Relaxed structures: Pm-3m TbZn(110) on Fm-3m Ac(111)

4 cells of TbZn(110) on 5 of Ac(111), with [001] along [1-21]; the film is strained by −0.3% and −2.3% in the plane and +1.1% along its normal. The learned potential PET-MAD placed the film on the substrate, for up to three pairs of terminations. DFT then relaxed up to 6 Å on each side of the interface, with the rest of the substrate held and the rest of the film rigid, and the same atoms of each slab alone.

The interface (20 Ac, 20 Tb and 20 Zn atoms), relaxed in r2SCAN+rVV10:
60
Lattice="0 6.9286 0 -10.0006 -3.4643 0 0 0 35.84" pbc="T T F"
Ac -8.033 0.014 6.627
Ac -4.032 0.014 6.627
Ac -0.032 0.014 6.627
Ac -6.033 3.478 6.627
Ac -2.032 3.478 6.627
Ac -8.016 -2.311 9.72
Ac -6.016 1.153 9.72
Ac -2.015 1.153 9.72
Ac -4.016 4.617 9.72
Ac -0.015 4.617 9.72
Ac -6.056 -1.011 13.011
Ac -7.948 2.429 13.031
Ac -3.96 2.438 12.997
Ac -0.012 2.448 12.995
Ac -2.01 5.876 13.06
Ac -8.091 0.048 16.164
Ac -1.967 3.485 16.151
Ac -9.986 -3.414 16.338
Ac -4.163 0.062 16.273
Ac -5.855 3.533 16.252
Zn -9.932 1.02 18.997
Zn -4.984 1.351 19.129
Zn -4.875 4.745 19.109
Zn -9.927 -1.929 19.173
Tb -2.345 -0.468 19.271
Tb -7.542 2.998 19.288
Tb -7.332 -0.481 19.421
Tb -2.501 2.981 19.438
Tb -4.923 -0.433 21.723
Tb -9.932 3.031 21.673
Tb -4.935 3.036 21.738
Zn -7.447 -2.21 21.848
Tb -9.924 -0.418 21.786
Zn -7.418 1.326 21.825
Zn -2.415 1.25 21.848
Zn -2.438 4.793 21.825
Zn -9.931 -2.184 24.291
Tb -7.431 -0.452 24.291
Tb -2.43 -0.452 24.291
Zn -9.931 1.28 24.291
Zn -4.93 1.28 24.291
Tb -7.431 3.012 24.291
Tb -2.43 3.012 24.291
Zn -4.93 4.745 24.291
Tb -9.928 -0.455 26.803
Tb -4.927 -0.455 26.803
Tb -9.928 3.009 26.803
Tb -4.927 3.009 26.803
Zn -7.424 -2.185 26.881
Zn -7.424 1.28 26.881
Zn -2.424 1.28 26.881
Zn -2.424 4.744 26.881
Zn -9.929 -2.187 29.282
Zn -9.929 1.277 29.282
Zn -4.929 1.277 29.282
Zn -4.929 4.742 29.282
Tb -7.426 -0.455 29.365
Tb -2.426 -0.455 29.365
Tb -7.426 3.01 29.365
Tb -2.426 3.01 29.365

The strained slab of Pm-3m TbZn(110) alone (20 Tb and 20 Zn atoms), relaxed in r2SCAN+rVV10:
40
Lattice="0 6.9286 0 -10.0006 -3.4643 0 0 0 24" pbc="T T F"
Tb -7.411 -1.705 6.98
Tb -7.42 1.758 6.981
Tb -2.418 1.759 6.978
Tb -2.413 5.223 6.982
Zn -9.917 -3.427 7.06
Zn -9.917 0.016 7.06
Zn -4.917 0.029 7.06
Zn -4.917 3.488 7.06
Zn -7.413 0.025 9.417
Zn -2.413 0.03 9.416
Zn -7.413 3.492 9.416
Zn -2.412 3.486 9.416
Tb -9.914 -1.707 9.507
Tb -9.915 1.758 9.501
Tb -4.916 1.758 9.505
Tb -4.912 5.222 9.504
Tb -7.418 -1.705 12
Zn -9.918 0.027 12
Zn -4.917 0.027 12
Tb -7.418 1.759 12
Tb -2.417 1.759 12
Zn -9.918 3.491 12
Zn -4.917 3.491 12
Tb -2.417 5.224 12
Tb -9.915 -1.708 14.512
Tb -9.915 1.756 14.512
Tb -4.914 1.756 14.512
Tb -4.914 5.22 14.512
Zn -7.411 0.026 14.591
Zn -2.41 0.026 14.591
Zn -7.411 3.491 14.591
Zn -2.41 3.491 14.591
Zn -9.916 0.024 16.992
Zn -4.916 0.024 16.992
Zn -9.916 3.488 16.992
Zn -4.916 3.488 16.992
Tb -7.413 -1.708 17.075
Tb -7.413 1.756 17.075
Tb -2.413 1.756 17.075
Tb -2.413 5.221 17.075
